Relaxed structures from a DFT study of the reaction Co(tmeda)Cl2* + Si* → Co(tmeda)Cl* + SiCl* on Co/Si-terminated CoSi(100) precovered with 14.1 Si per nm²

They can include metastable forms and reference structures, such as a clean host or a free molecule. Learned potentials proposed many of the starting structures, and made any amorphous part.

A slab (Co64Si86), relaxed in rev-vdW-DF2 with the first 64 atoms held:
150
Lattice="12.4992 0 0 0 12.4992 0 0 0 27.5" pbc="T T F"
Co 0 2.219 6
Co 6.25 2.219 6
Co 3.125 5.344 6
Co 9.374 5.344 6
Co 0 8.469 6
Co 6.25 8.469 6
Co 3.125 11.594 6
Co 9.374 11.594 6
Si 0.983 0 6.055
Si 7.232 0 6.055
Si 4.107 3.125 6.055
Si 10.357 3.125 6.055
Si 0.983 6.25 6.055
Si 7.232 6.25 6.055
Si 4.107 9.374 6.055
Si 10.357 9.374 6.055
Si 4.687 0.58 6.874
Si 10.937 0.58 6.874
Co 2.468 1.562 6.929
Co 8.718 1.562 6.929
Si 1.562 3.704 6.874
Si 7.812 3.704 6.874
Co 5.593 4.687 6.929
Co 11.842 4.687 6.929
Si 4.687 6.829 6.874
Si 10.937 6.829 6.874
Co 2.468 7.812 6.929
Co 8.718 7.812 6.929
Si 1.562 9.954 6.874
Si 7.812 9.954 6.874
Co 5.593 10.937 6.929
Co 11.842 10.937 6.929
Co 4.687 2.468 8.21
Co 10.937 2.468 8.21
Co 1.562 5.593 8.21
Co 7.812 5.593 8.21
Co 4.687 8.718 8.21
Co 10.937 8.718 8.21
Co 1.562 11.842 8.21
Co 7.812 11.842 8.21
Si 0.58 1.562 8.264
Si 6.829 1.562 8.264
Si 3.704 4.687 8.264
Si 9.954 4.687 8.264
Si 0.58 7.812 8.264
Si 6.829 7.812 8.264
Si 3.704 10.937 8.264
Si 9.954 10.937 8.264
Co 5.344 0 9.138
Co 11.594 0 9.138
Si 3.125 0.983 9.084
Si 9.374 0.983 9.084
Co 2.219 3.125 9.138
Co 8.469 3.125 9.138
Si 0 4.107 9.084
Si 6.25 4.107 9.084
Co 5.344 6.25 9.138
Co 11.594 6.25 9.138
Si 3.125 7.232 9.084
Si 9.374 7.232 9.084
Co 2.219 9.374 9.138
Co 8.469 9.374 9.138
Si 0 10.357 9.084
Si 6.25 10.357 9.084
Co 0.018 2.215 10.425
Co 6.253 2.214 10.42
Co 3.107 5.332 10.431
Co 9.388 5.347 10.442
Co 0.018 8.465 10.425
Co 6.252 8.464 10.421
Co 3.108 11.581 10.431
Co 9.388 11.596 10.442
Si 7.252 -0.001 10.486
Si 4.105 3.116 10.466
Si 10.371 3.151 10.481
Si 0.961 6.237 10.506
Si 7.252 6.249 10.486
Si 4.105 9.366 10.466
Si 10.371 9.4 10.481
Si 0.962 12.486 10.506
Si 4.69 0.568 11.266
Si 10.945 0.572 11.312
Co 2.461 1.551 11.341
Co 8.725 1.581 11.321
Si 1.554 3.687 11.303
Si 7.83 3.748 11.268
Co 5.601 4.697 11.324
Si 4.689 6.818 11.266
Si 10.945 6.821 11.312
Co 2.461 7.8 11.341
Co 8.726 7.831 11.321
Si 1.554 9.937 11.303
Si 7.83 9.998 11.268
Co 5.601 10.946 11.324
Co 11.838 4.7 11.41
Co 11.838 10.949 11.41
Co 4.704 2.387 12.616
Co 10.958 2.458 12.583
Si 3.688 4.67 12.641
Co 4.704 8.635 12.618
Co 10.958 8.708 12.584
Si 3.69 10.92 12.642
Si 6.838 1.564 12.681
Co 1.519 5.513 12.707
Co 7.849 5.646 12.731
Si 6.837 7.815 12.681
Co 1.522 11.762 12.706
Co 7.85 11.894 12.731
Si 0.579 1.603 12.758
Si 0.578 7.854 12.759
Si 10.001 4.698 12.875
Si 10.001 10.949 12.875
Si 3.067 0.823 13.432
Si 6.289 3.984 13.405
Si 3.065 7.073 13.431
Si 6.289 10.234 13.407
Si 9.386 1.018 13.491
Co 8.401 3.135 13.469
Si 9.386 7.268 13.49
Co 8.402 9.386 13.471
Co 2.335 3.049 13.587
Si 12.478 3.93 13.649
Co 2.334 9.299 13.587
Si 12.477 10.183 13.649
Co 11.569 0.052 13.745
Co 5.311 6.189 13.701
Co 11.566 6.303 13.743
Co 5.313 12.443 13.7
Si 1.085 6.197 14.926
Si 1.091 12.447 14.925
Si 7.204 0.112 15.003
Si 4.732 1.768 14.995
Si 4.312 4.217 14.988
Si 7.205 6.362 15.002
Si 4.73 8.015 14.996
Si 4.319 10.465 14.989
Si 8.485 4.406 15.317
Si 8.49 10.657 15.319
Si 10.838 1.308 15.625
Si 8.528 2.013 15.636
Si 1.784 3.973 15.641
Si 10.839 7.558 15.625
Si 8.528 8.264 15.637
Si 1.789 10.225 15.641
Si 10.686 5.237 15.716
Si 2.45 7.954 15.748
Si 10.692 11.485 15.718
Si 2.455 1.705 15.751
Si 12.014 3.358 16.031
Si 12.018 9.606 16.029
